Relaxed structures from a DFT study of these cases:
- a single Mo adatom on TiN(111), with a full layer of NH in the places of the next N
- a 2-atom Mo cluster on TiN(111), with a full layer of NH in the places of the next N
- a 3-atom Mo cluster on TiN(111), with a full layer of NH in the places of the next N
- a 4-atom Mo cluster on TiN(111), with a full layer of NH in the places of the next N
- a 5-atom Mo cluster on TiN(111), with a full layer of NH in the places of the next N
- a 6-atom Mo cluster on TiN(111), with a full layer of NH in the places of the next N

They can include metastable forms and reference structures, such as a clean host or a free molecule. Learned potentials proposed many of the starting structures, and made any amorphous part.

A slab (H12Mo2N48O12Ti48, net moment 0.7 μB), relaxed in RPBE with the first 48 atoms held:
122
Lattice="10.3475 0 0 -5.1737 8.9612 0 0 0 28.9" pbc="T T F"
O 1.725 0 2
O 6.898 0 2
O -0.862 1.494 2
O 4.311 1.494 2
O 1.725 2.987 2
O 6.898 2.987 2
O -0.862 4.481 2
O 4.311 4.481 2
O -3.449 5.974 2
O 1.725 5.974 2
O -0.862 7.468 2
O 4.311 7.468 2
Ti 3.449 0 2.95
Ti 8.623 0 2.95
Ti 0.862 1.494 2.95
Ti 6.036 1.494 2.95
Ti -1.725 2.987 2.95
Ti 3.449 2.987 2.95
Ti 0.862 4.481 2.95
Ti 6.036 4.481 2.95
Ti -1.725 5.974 2.95
Ti 3.449 5.974 2.95
Ti -4.312 7.468 2.95
Ti 0.862 7.468 2.95
N 0 0 4.17
N 5.174 0 4.17
N 2.587 1.494 4.17
N 7.761 1.494 4.17
N 0 2.987 4.17
N 5.174 2.987 4.17
N -2.587 4.481 4.17
N 2.587 4.481 4.17
N 0 5.974 4.17
N 5.174 5.974 4.17
N -2.587 7.468 4.17
N 2.587 7.468 4.17
Ti 1.725 0 5.389
Ti 6.898 0 5.389
Ti -0.862 1.494 5.389
Ti 4.311 1.494 5.389
Ti 1.725 2.987 5.389
Ti 6.898 2.987 5.389
Ti -0.862 4.481 5.389
Ti 4.311 4.481 5.389
Ti -3.449 5.974 5.389
Ti 1.725 5.974 5.389
Ti -0.862 7.468 5.389
Ti 4.311 7.468 5.389
N 3.451 0 6.642
N 8.622 0.004 6.645
N 0.863 1.48 6.646
N 6.037 1.507 6.646
N -1.723 2.987 6.642
N 3.449 2.984 6.646
N 0.861 4.472 6.64
N -1.723 5.974 6.638
N 0.861 7.476 6.64
N 6.039 4.486 6.65
N 3.446 5.974 6.652
N -4.308 7.463 6.65
Ti 5.177 0.019 7.888
Ti 2.586 1.484 7.899
Ti 7.76 1.503 7.899
Ti 0.003 2.968 7.888
Ti 5.162 3.014 7.91
Ti -2.574 4.485 7.888
Ti 2.582 4.46 7.88
Ti 0.018 5.974 7.876
Ti 5.168 5.974 7.914
Ti -2.574 7.463 7.888
Ti 2.582 7.488 7.88
Ti 5.162 8.934 7.91
N 6.901 0.021 9.123
N 4.308 1.513 9.126
N 9.482 1.475 9.126
N 1.727 2.966 9.123
N 6.892 3.016 9.136
N -0.852 4.476 9.109
N 4.3 4.494 9.138
N -3.444 5.974 9.14
N 1.737 5.974 9.118
N -0.852 7.472 9.109
N 4.3 7.455 9.138
N -3.456 8.932 9.135
Ti 0.879 1.492 10.338
Ti 6.053 1.496 10.338
Ti 0.831 4.462 10.314
Ti 3.405 5.974 10.296
Ti 0.831 7.487 10.313
Ti 3.468 0.014 10.359
Ti 8.61 0.032 10.377
Ti -1.707 2.973 10.359
Ti 3.436 2.955 10.377
Ti 6.08 4.495 10.398
Ti -1.688 5.974 10.37
Ti -4.267 7.453 10.397
N 5.185 0.019 11.477
N 2.587 1.479 11.491
N 7.761 1.508 11.491
N 0.012 2.967 11.477
N -2.52 4.459 11.471
N 0 5.974 11.455
N -2.52 7.489 11.471
N 5.17 3.052 11.664
N 2.501 4.468 11.663
N 2.5 7.48 11.664
N 5.17 8.895 11.664
N 5.696 5.976 11.976
H 0.267 0.516 12.47
H 2.591 1.46 12.511
H 7.765 1.527 12.512
H 5.439 2.469 12.47
H -0.024 2.994 12.498
H -2.443 4.399 12.487
H 1.86 4.417 12.479
H 0.023 5.975 12.477
H -2.442 7.549 12.487
H 1.863 7.535 12.484
H -0.022 8.954 12.498
Mo 4.211 4.716 12.572
H 6.49 5.976 12.645
Mo 4.21 7.233 12.573

A slab (H12Mo2N48O12Ti48), relaxed in PBEsol with the first 48 atoms held:
122
Lattice="10.3475 0 0 -5.1737 8.9612 0 0 0 28.9" pbc="T T F"
O 1.725 0 2
O 6.898 0 2
O -0.862 1.494 2
O 4.311 1.494 2
O 1.725 2.987 2
O 6.898 2.987 2
O -0.862 4.481 2
O 4.311 4.481 2
O -3.449 5.974 2
O 1.725 5.974 2
O -0.862 7.468 2
O 4.311 7.468 2
Ti 3.449 0 2.95
Ti 8.623 0 2.95
Ti 0.862 1.494 2.95
Ti 6.036 1.494 2.95
Ti -1.725 2.987 2.95
Ti 3.449 2.987 2.95
Ti 0.862 4.481 2.95
Ti 6.036 4.481 2.95
Ti -1.725 5.974 2.95
Ti 3.449 5.974 2.95
Ti -4.312 7.468 2.95
Ti 0.862 7.468 2.95
N 0 0 4.17
N 5.174 0 4.17
N 2.587 1.494 4.17
N 7.761 1.494 4.17
N 0 2.987 4.17
N 5.174 2.987 4.17
N -2.587 4.481 4.17
N 2.587 4.481 4.17
N 0 5.974 4.17
N 5.174 5.974 4.17
N -2.587 7.468 4.17
N 2.587 7.468 4.17
Ti 1.725 0 5.389
Ti 6.898 0 5.389
Ti -0.862 1.494 5.389
Ti 4.311 1.494 5.389
Ti 1.725 2.987 5.389
Ti 6.898 2.987 5.389
Ti -0.862 4.481 5.389
Ti 4.311 4.481 5.389
Ti -3.449 5.974 5.389
Ti 1.725 5.974 5.389
Ti -0.862 7.468 5.389
Ti 4.311 7.468 5.389
N 3.452 0.001 6.599
N 8.623 0.004 6.599
N 0.865 1.483 6.601
N 6.039 1.504 6.601
N -1.722 2.986 6.599
N 3.45 2.983 6.599
N 0.86 4.473 6.596
N 6.039 4.485 6.604
N -1.723 5.974 6.593
N 3.448 5.974 6.604
N -4.309 7.463 6.604
N 0.86 7.475 6.595
Ti 5.179 0.015 7.814
Ti 2.589 1.486 7.827
Ti 7.763 1.502 7.827
Ti 0.005 2.973 7.814
Ti 5.165 3.01 7.831
Ti -2.575 4.484 7.808
Ti 2.583 4.46 7.797
Ti 0.014 5.974 7.804
Ti 5.171 5.974 7.833
Ti -2.575 7.464 7.808
Ti 2.583 7.489 7.797
Ti 5.165 8.939 7.831
N 6.899 0.024 9.016
N 4.31 1.508 9.021
N 9.484 1.479 9.021
N 1.725 2.963 9.016
N 6.897 3.014 9.029
N -0.853 4.477 9.008
N 4.302 4.49 9.018
N -3.437 5.974 9.031
N 1.729 5.974 9.004
N -0.853 7.471 9.008
N 4.302 7.459 9.018
N -3.451 8.935 9.029
Ti 3.397 5.974 10.139
Ti 3.47 0.01 10.225
Ti 8.609 0.035 10.233
Ti 0.876 1.486 10.21
Ti 6.05 1.502 10.21
Ti -1.704 2.978 10.225
Ti 3.435 2.952 10.233
Ti 0.843 4.458 10.186
Ti -1.68 5.974 10.242
Ti 0.843 7.49 10.186
Ti 6.082 4.492 10.251
Ti -4.265 7.457 10.251
N 5.187 0.018 11.319
N 2.588 1.48 11.33
N 7.762 1.507 11.33
N 0.014 2.969 11.319
N -2.528 4.464 11.314
N 0.006 5.974 11.302
N -2.528 7.485 11.314
N 5.171 3.042 11.486
N 2.504 4.487 11.469
N 2.504 7.462 11.47
N 5.172 8.905 11.485
N 5.683 5.975 11.767
H 0.287 0.541 12.281
H 5.459 2.444 12.281
H -0.015 3.008 12.344
H -2.459 4.395 12.334
H 1.902 4.493 12.328
Mo 4.221 4.698 12.329
H 0.045 5.975 12.327
Mo 4.22 7.25 12.329
H 1.905 7.459 12.332
H -2.459 7.554 12.334
H -0.015 8.94 12.343
H 2.604 1.471 12.354
H 7.778 1.516 12.354
H 6.5 5.976 12.419

A slab (H12Mo2N48O12Ti48, net moment 2.7 μB), relaxed in RPBE with the first 48 atoms held:
122
Lattice="10.3475 0 0 -5.1737 8.9612 0 0 0 28.9" pbc="T T F"
O 1.725 0 2
O 6.898 0 2
O -0.862 1.494 2
O 4.311 1.494 2
O 1.725 2.987 2
O 6.898 2.987 2
O -0.862 4.481 2
O 4.311 4.481 2
O -3.449 5.974 2
O 1.725 5.974 2
O -0.862 7.468 2
O 4.311 7.468 2
Ti 3.449 0 2.95
Ti 8.623 0 2.95
Ti 0.862 1.494 2.95
Ti 6.036 1.494 2.95
Ti -1.725 2.987 2.95
Ti 3.449 2.987 2.95
Ti 0.862 4.481 2.95
Ti 6.036 4.481 2.95
Ti -1.725 5.974 2.95
Ti 3.449 5.974 2.95
Ti -4.312 7.468 2.95
Ti 0.862 7.468 2.95
N 0 0 4.17
N 5.174 0 4.17
N 2.587 1.494 4.17
N 7.761 1.494 4.17
N 0 2.987 4.17
N 5.174 2.987 4.17
N -2.587 4.481 4.17
N 2.587 4.481 4.17
N 0 5.974 4.17
N 5.174 5.974 4.17
N -2.587 7.468 4.17
N 2.587 7.468 4.17
Ti 1.725 0 5.389
Ti 6.898 0 5.389
Ti -0.862 1.494 5.389
Ti 4.311 1.494 5.389
Ti 1.725 2.987 5.389
Ti 6.898 2.987 5.389
Ti -0.862 4.481 5.389
Ti 4.311 4.481 5.389
Ti -3.449 5.974 5.389
Ti 1.725 5.974 5.389
Ti -0.862 7.468 5.389
Ti 4.311 7.468 5.389
N 8.619 0.007 6.642
N 0.868 1.498 6.642
N 6.036 1.494 6.646
N -1.725 2.987 6.646
N 3.456 2.987 6.642
N 0.868 4.477 6.642
N 6.036 4.48 6.646
N -1.728 5.968 6.642
N 3.45 5.981 6.642
N 0.856 7.465 6.642
N 6.03 7.47 6.642
N -1.724 8.955 6.642
Ti -0.001 0.012 7.883
Ti 5.175 0.002 7.897
Ti 2.598 1.488 7.883
Ti 7.754 1.506 7.903
Ti -0.003 2.987 7.896
Ti 5.187 2.987 7.902
Ti 2.598 4.486 7.883
Ti 7.754 4.469 7.902
Ti -0.001 5.962 7.883
Ti 5.175 5.972 7.896
Ti -2.597 7.461 7.883
Ti 2.577 7.474 7.883
N 1.724 0 9.122
N -0.858 1.498 9.119
N 4.313 1.488 9.119
N 1.74 2.987 9.119
N -0.858 4.476 9.119
N 4.313 4.487 9.119
N 1.725 5.974 9.122
N 6.892 5.976 9.119
N -0.87 7.455 9.119
N 4.304 7.481 9.119
N 1.718 8.96 9.119
N 6.898 2.987 9.16
Ti 6.005 1.44 10.348
Ti -1.663 2.987 10.348
Ti 3.432 2.987 10.336
Ti 6.005 4.534 10.348
Ti -1.716 5.989 10.336
Ti 3.458 8.946 10.336
Ti 0.866 1.489 10.373
Ti 0.867 4.486 10.373
Ti 3.443 5.976 10.373
Ti -4.309 7.474 10.373
Ti 0.865 7.462 10.373
Ti -1.731 8.96 10.373
N 0.001 0 11.473
N 2.587 1.493 11.473
N 0.023 2.987 11.479
N 2.587 4.481 11.473
N 0.001 5.974 11.473
N 5.162 5.994 11.479
N -2.587 7.468 11.473
N 2.587 7.467 11.473
N -0.012 8.941 11.479
N 7.774 1.471 11.657
N 5.147 2.987 11.657
N -2.574 4.504 11.657
H 8.151 0.817 12.358
H 4.392 2.987 12.358
H -2.196 5.158 12.358
H 5.175 0.003 12.499
H 2.549 1.48 12.493
H -0.004 2.987 12.499
H 2.549 4.494 12.493
H 0.03 6 12.493
H 5.176 5.971 12.499
H 2.594 7.428 12.493
H -2.58 7.507 12.493
H -5.143 8.936 12.493
Mo 6.898 2.987 12.656
Mo 6.898 2.988 14.849

A slab (H12Mo2N48O12Ti48, net moment 2.5 μB), relaxed in PBEsol with the first 48 atoms held:
122
Lattice="10.3475 0 0 -5.1737 8.9612 0 0 0 28.9" pbc="T T F"
O 1.725 0 2
O 6.898 0 2
O -0.862 1.494 2
O 4.311 1.494 2
O 1.725 2.987 2
O 6.898 2.987 2
O -0.862 4.481 2
O 4.311 4.481 2
O -3.449 5.974 2
O 1.725 5.974 2
O -0.862 7.468 2
O 4.311 7.468 2
Ti 3.449 0 2.95
Ti 8.623 0 2.95
Ti 0.862 1.494 2.95
Ti 6.036 1.494 2.95
Ti -1.725 2.987 2.95
Ti 3.449 2.987 2.95
Ti 0.862 4.481 2.95
Ti 6.036 4.481 2.95
Ti -1.725 5.974 2.95
Ti 3.449 5.974 2.95
Ti -4.312 7.468 2.95
Ti 0.862 7.468 2.95
N 0 0 4.17
N 5.174 0 4.17
N 2.587 1.494 4.17
N 7.761 1.494 4.17
N 0 2.987 4.17
N 5.174 2.987 4.17
N -2.587 4.481 4.17
N 2.587 4.481 4.17
N 0 5.974 4.17
N 5.174 5.974 4.17
N -2.587 7.468 4.17
N 2.587 7.468 4.17
Ti 1.725 0 5.389
Ti 6.898 0 5.389
Ti -0.862 1.494 5.389
Ti 4.311 1.494 5.389
Ti 1.725 2.987 5.389
Ti 6.898 2.987 5.389
Ti -0.862 4.481 5.389
Ti 4.311 4.481 5.389
Ti -3.449 5.974 5.389
Ti 1.725 5.974 5.389
Ti -0.862 7.468 5.389
Ti 4.311 7.468 5.389
N 8.62 0.005 6.596
N 0.867 1.497 6.596
N 6.036 1.494 6.6
N -1.725 2.987 6.6
N 3.455 2.987 6.596
N 0.867 4.477 6.596
N 6.036 4.48 6.6
N -1.727 5.97 6.596
N 3.45 5.98 6.596
N 0.857 7.465 6.596
N 6.03 7.47 6.596
N -1.724 8.955 6.596
Ti -0.001 0.011 7.808
Ti 5.173 -0.001 7.819
Ti 2.596 1.489 7.808
Ti 7.755 1.504 7.822
Ti 0.001 2.987 7.819
Ti 5.185 2.987 7.822
Ti 2.597 4.486 7.808
Ti 7.755 4.471 7.822
Ti -0.001 5.963 7.808
Ti 5.173 5.975 7.819
Ti -2.596 7.462 7.808
Ti 2.578 7.474 7.808
N 1.725 0 9.018
N -0.856 1.496 9.011
N 4.31 1.487 9.011
N 1.737 2.987 9.016
N 6.898 2.987 9.047
N -0.856 4.479 9.011
N 4.31 4.487 9.011
N 1.725 5.974 9.018
N 6.893 5.979 9.011
N -0.869 7.457 9.016
N 4.305 7.479 9.016
N 1.72 8.957 9.011
Ti 6.002 1.435 10.201
Ti 0.866 1.489 10.237
Ti -1.657 2.987 10.201
Ti 3.428 2.987 10.202
Ti 0.866 4.486 10.237
Ti 6.002 4.539 10.201
Ti -1.714 5.992 10.202
Ti 3.443 5.976 10.237
Ti -4.309 7.474 10.237
Ti 0.864 7.462 10.237
Ti 3.46 8.943 10.202
Ti -1.731 8.96 10.237
N -0.002 0.001 11.313
N 2.588 1.495 11.313
N 0.018 2.987 11.317
N 2.588 4.48 11.313
N -0.001 5.973 11.313
N 5.165 5.99 11.318
N -2.587 7.466 11.313
N 2.587 7.47 11.313
N -0.009 8.946 11.318
N 7.775 1.469 11.455
N 5.145 2.987 11.455
N -2.573 4.505 11.455
H 8.149 0.821 12.174
H 4.397 2.987 12.175
H -2.199 5.153 12.175
H 5.193 0.034 12.341
H 2.549 1.482 12.336
H -0.038 2.987 12.341
H 2.549 4.492 12.336
H 5.193 5.941 12.341
H 0.029 6.001 12.336
H 2.596 7.429 12.336
H -2.578 7.506 12.336
H -5.145 8.934 12.336
Mo 6.898 2.987 12.422
Mo 6.898 2.987 14.572

A slab (H12Mo3N48O12Ti48), relaxed in r2SCAN+rVV10 with the first 48 atoms held:
123
Lattice="10.3475 0 0 -5.1737 8.9612 0 0 0 28.9" pbc="T T F"
O 1.725 0 2
O 6.898 0 2
O -0.862 1.494 2
O 4.311 1.494 2
O 1.725 2.987 2
O 6.898 2.987 2
O -0.862 4.481 2
O 4.311 4.481 2
O -3.449 5.974 2
O 1.725 5.974 2
O -0.862 7.468 2
O 4.311 7.468 2
Ti 3.449 0 2.95
Ti 8.623 0 2.95
Ti 0.862 1.494 2.95
Ti 6.036 1.494 2.95
Ti -1.725 2.987 2.95
Ti 3.449 2.987 2.95
Ti 0.862 4.481 2.95
Ti 6.036 4.481 2.95
Ti -1.725 5.974 2.95
Ti 3.449 5.974 2.95
Ti -4.312 7.468 2.95
Ti 0.862 7.468 2.95
N 0 0 4.17
N 5.174 0 4.17
N 2.587 1.494 4.17
N 7.761 1.494 4.17
N 0 2.987 4.17
N 5.174 2.987 4.17
N -2.587 4.481 4.17
N 2.587 4.481 4.17
N 0 5.974 4.17
N 5.174 5.974 4.17
N -2.587 7.468 4.17
N 2.587 7.468 4.17
Ti 1.725 0 5.389
Ti 6.898 0 5.389
Ti -0.862 1.494 5.389
Ti 4.311 1.494 5.389
Ti 1.725 2.987 5.389
Ti 6.898 2.987 5.389
Ti -0.862 4.481 5.389
Ti 4.311 4.481 5.389
Ti -3.449 5.974 5.389
Ti 1.725 5.974 5.389
Ti -0.862 7.468 5.389
Ti 4.311 7.468 5.389
N 3.453 0.001 6.611
N 8.621 0 6.614
N 0.86 1.494 6.605
N 6.039 1.494 6.628
N 3.453 2.986 6.611
N 8.621 2.987 6.614
N 0.863 4.492 6.609
N 6.041 4.468 6.62
N -1.72 5.971 6.616
N 3.454 5.977 6.616
N 0.868 7.481 6.62
N 6.036 7.457 6.609
Ti 2.579 1.493 7.803
Ti 7.769 1.494 7.846
Ti 0.009 2.994 7.825
Ti -2.581 4.486 7.847
Ti 2.591 4.49 7.812
Ti 0.007 5.997 7.845
Ti 5.18 5.952 7.845
Ti -2.583 7.458 7.812
Ti 2.593 7.463 7.847
Ti -5.165 8.955 7.825
Ti 5.166 0.009 7.878
Ti 5.166 2.978 7.878
N -0.852 1.494 9.034
N 4.296 1.493 9.036
N 1.727 3.011 9.035
N -0.859 4.495 9.041
N 4.312 4.473 9.041
N -0.862 7.475 9.042
N 4.314 7.453 9.041
N -3.447 8.937 9.034
N 6.905 0.009 9.078
N 6.905 2.978 9.077
N 6.894 5.927 9.057
N 1.72 6.022 9.057
Ti 3.405 0.004 10.195
Ti 0.848 1.494 10.207
Ti 3.405 2.984 10.194
Ti 0.866 4.52 10.213
Ti 6.04 7.429 10.212
Ti 6.062 1.494 10.349
Ti -1.665 2.991 10.283
Ti -1.724 5.963 10.257
Ti 3.45 5.985 10.257
Ti 3.508 8.958 10.283
Ti 6.054 4.418 10.36
Ti 0.88 7.53 10.36
N 7.884 1.494 11.339
N 0.029 3.003 11.342
N -5.145 8.946 11.342
N -2.521 4.489 11.367
N 2.653 7.459 11.367
N 2.529 1.494 11.472
N 2.516 4.477 11.503
N 5.171 5.934 11.535
N -0.003 6.014 11.535
N -2.658 7.472 11.503
N 5.688 0.077 11.911
N 5.688 2.91 11.911
H 0.141 5.387 12.33
H 5.315 6.562 12.33
H 0.073 0.032 12.358
H 1.982 1.495 12.356
Mo 4.25 1.494 12.401
H 7.97 1.494 12.352
H 0.072 2.955 12.358
Mo 4.249 4.236 12.366
H 2.014 4.434 12.416
H -2.462 4.532 12.381
H 2.711 7.417 12.381
H -3.159 7.514 12.417
Mo -0.925 7.713 12.366
H 6.497 0.031 12.548
H 6.497 2.957 12.548

A slab (H12Mo3N48O12Ti48, net moment 0.9 μB), relaxed in r2SCAN+rVV10 with the first 48 atoms held:
123
Lattice="10.3475 0 0 -5.1737 8.9612 0 0 0 28.9" pbc="T T F"
O 1.725 0 2
O 6.898 0 2
O -0.862 1.494 2
O 4.311 1.494 2
O 1.725 2.987 2
O 6.898 2.987 2
O -0.862 4.481 2
O 4.311 4.481 2
O -3.449 5.974 2
O 1.725 5.974 2
O -0.862 7.468 2
O 4.311 7.468 2
Ti 3.449 0 2.95
Ti 8.623 0 2.95
Ti 0.862 1.494 2.95
Ti 6.036 1.494 2.95
Ti -1.725 2.987 2.95
Ti 3.449 2.987 2.95
Ti 0.862 4.481 2.95
Ti 6.036 4.481 2.95
Ti -1.725 5.974 2.95
Ti 3.449 5.974 2.95
Ti -4.312 7.468 2.95
Ti 0.862 7.468 2.95
N 0 0 4.17
N 5.174 0 4.17
N 2.587 1.494 4.17
N 7.761 1.494 4.17
N 0 2.987 4.17
N 5.174 2.987 4.17
N -2.587 4.481 4.17
N 2.587 4.481 4.17
N 0 5.974 4.17
N 5.174 5.974 4.17
N -2.587 7.468 4.17
N 2.587 7.468 4.17
Ti 1.725 0 5.389
Ti 6.898 0 5.389
Ti -0.862 1.494 5.389
Ti 4.311 1.494 5.389
Ti 1.725 2.987 5.389
Ti 6.898 2.987 5.389
Ti -0.862 4.481 5.389
Ti 4.311 4.481 5.389
Ti -3.449 5.974 5.389
Ti 1.725 5.974 5.389
Ti -0.862 7.468 5.389
Ti 4.311 7.468 5.389
N 8.622 0.008 6.616
N 0.86 1.494 6.603
N 6.036 1.493 6.617
N 3.45 2.993 6.606
N 8.622 2.979 6.616
N 0.863 4.478 6.607
N 6.035 4.483 6.61
N -1.726 5.961 6.609
N 3.448 5.987 6.609
N -4.311 7.47 6.606
N 0.861 7.465 6.611
N -1.724 8.955 6.606
Ti 0.007 0.007 7.833
Ti 2.587 1.493 7.804
Ti 0.007 2.98 7.834
Ti 5.176 2.998 7.827
Ti 2.59 4.497 7.83
Ti 7.751 4.454 7.85
Ti -0.002 5.971 7.835
Ti 5.172 5.976 7.835
Ti -2.585 7.45 7.83
Ti 2.578 7.494 7.849
Ti 0.002 8.95 7.827
Ti 7.744 1.494 7.866
N 1.735 -0.001 9.033
N 4.323 1.493 9.046
N 1.735 2.987 9.033
N -0.866 4.468 9.048
N 4.309 4.5 9.04
N 1.722 5.979 9.039
N 6.896 5.968 9.04
N -0.866 7.448 9.04
N 4.308 7.48 9.048
N 6.884 0.006 9.073
N -0.86 1.493 9.053
N 6.884 2.981 9.073
Ti 3.411 2.999 10.224
Ti -1.763 8.949 10.224
Ti 8.672 0.003 10.271
Ti 0.889 1.494 10.274
Ti 5.979 1.494 10.264
Ti -1.676 2.984 10.272
Ti 0.867 4.483 10.268
Ti 6.008 4.536 10.25
Ti -1.721 5.969 10.256
Ti 3.453 5.979 10.256
Ti 0.834 7.412 10.25
Ti -4.307 7.465 10.268
N 2.598 1.493 11.336
N 0.066 3.004 11.347
N 2.589 4.491 11.348
N -2.585 7.457 11.348
N -5.108 8.944 11.347
N -0.007 5.953 11.359
N 5.166 5.995 11.359
N 5.106 3.037 11.479
N 7.762 4.469 11.514
N 2.588 7.479 11.514
N -0.068 8.911 11.478
N 8.246 1.494 11.791
H 4.427 3.097 12.246
H -0.747 8.851 12.246
H -2.318 5.077 12.293
H 2.855 6.872 12.294
H 2.581 1.495 12.352
H 9.056 1.493 12.422
H 0.079 3.06 12.361
H 2.537 4.464 12.363
H 0.014 5.972 12.374
H 5.189 5.98 12.374
H -2.637 7.488 12.363
H -5.095 8.89 12.362
Mo 6.825 0.179 12.474
Mo 6.826 2.808 12.474
Mo 6.506 1.493 14.342

A slab (H12Mo3N48O12Ti48), relaxed in r2SCAN+rVV10 with the first 48 atoms held:
123
Lattice="10.3475 0 0 -5.1737 8.9612 0 0 0 28.9" pbc="T T F"
O 1.725 0 2
O 6.898 0 2
O -0.862 1.494 2
O 4.311 1.494 2
O 1.725 2.987 2
O 6.898 2.987 2
O -0.862 4.481 2
O 4.311 4.481 2
O -3.449 5.974 2
O 1.725 5.974 2
O -0.862 7.468 2
O 4.311 7.468 2
Ti 3.449 0 2.95
Ti 8.623 0 2.95
Ti 0.862 1.494 2.95
Ti 6.036 1.494 2.95
Ti -1.725 2.987 2.95
Ti 3.449 2.987 2.95
Ti 0.862 4.481 2.95
Ti 6.036 4.481 2.95
Ti -1.725 5.974 2.95
Ti 3.449 5.974 2.95
Ti -4.312 7.468 2.95
Ti 0.862 7.468 2.95
N 0 0 4.17
N 5.174 0 4.17
N 2.587 1.494 4.17
N 7.761 1.494 4.17
N 0 2.987 4.17
N 5.174 2.987 4.17
N -2.587 4.481 4.17
N 2.587 4.481 4.17
N 0 5.974 4.17
N 5.174 5.974 4.17
N -2.587 7.468 4.17
N 2.587 7.468 4.17
Ti 1.725 0 5.389
Ti 6.898 0 5.389
Ti -0.862 1.494 5.389
Ti 4.311 1.494 5.389
Ti 1.725 2.987 5.389
Ti 6.898 2.987 5.389
Ti -0.862 4.481 5.389
Ti 4.311 4.481 5.389
Ti -3.449 5.974 5.389
Ti 1.725 5.974 5.389
Ti -0.862 7.468 5.389
Ti 4.311 7.468 5.389
N 3.456 0.004 6.611
N 0.865 1.495 6.611
N 6.042 1.495 6.616
N 3.447 2.991 6.614
N 8.62 2.983 6.616
N 0.854 4.478 6.611
N 6.036 4.481 6.616
N -1.727 5.977 6.614
N 3.449 5.963 6.602
N -4.301 7.462 6.602
N 0.86 7.466 6.611
N 3.451 8.959 6.607
Ti 2.589 1.487 7.827
Ti 7.772 1.475 7.825
Ti 0.002 2.982 7.826
Ti 5.168 2.973 7.821
Ti -2.573 4.479 7.821
Ti 2.57 4.489 7.831
Ti 0.003 5.971 7.828
Ti 5.162 5.993 7.815
Ti -2.585 7.486 7.832
Ti 2.597 7.454 7.803
Ti 5.181 8.946 7.804
Ti 0.005 8.959 7.824
N 1.734 0.007 9.045
N 6.877 0.001 9.048
N -0.852 1.512 9.047
N 4.321 1.481 9.043
N 1.758 2.999 9.048
N 6.912 2.962 9.042
N -0.857 4.467 9.042
N 4.321 4.478 9.039
N 1.714 5.969 9.043
N 6.897 5.963 9.041
N -0.889 7.444 9.05
N 4.3 7.489 9.035
Ti 0.886 1.481 10.206
Ti 0.864 7.441 10.204
Ti 3.458 8.949 10.219
Ti 3.478 3.027 10.295
Ti 0.875 4.462 10.3
Ti 6.021 4.508 10.28
Ti -1.771 5.96 10.306
Ti 3.437 5.994 10.257
Ti -4.32 7.488 10.258
Ti -1.715 8.938 10.298
Ti 6.016 1.514 10.361
Ti -1.734 3.013 10.359
N 0.008 0.008 11.336
N 5.143 6.028 11.321
N 2.578 7.466 11.335
N 2.58 4.51 11.359
N -2.609 7.486 11.361
N 7.801 1.428 11.497
N 2.608 1.483 11.494
N 0.076 2.935 11.529
N 5.131 3.185 11.478
N 7.604 4.601 11.485
N 0.01 5.956 11.498
N 0.007 8.867 11.53
H 8.173 0.797 12.212
H 2.038 1.315 12.327
H 0.368 2.325 12.294
H 5.176 5.97 12.334
H 0.465 6.364 12.317
H 2.658 7.433 12.349
H 0.38 8.302 12.295
H 5.175 8.88 12.349
Mo 4.516 1.591 12.383
Mo 6.891 2.967 12.442
Mo -1.045 4.366 12.372
H 2.668 4.514 12.371
H -2.656 7.422 12.374
H 5.942 1.674 13.575
H 8.496 3.175 13.559
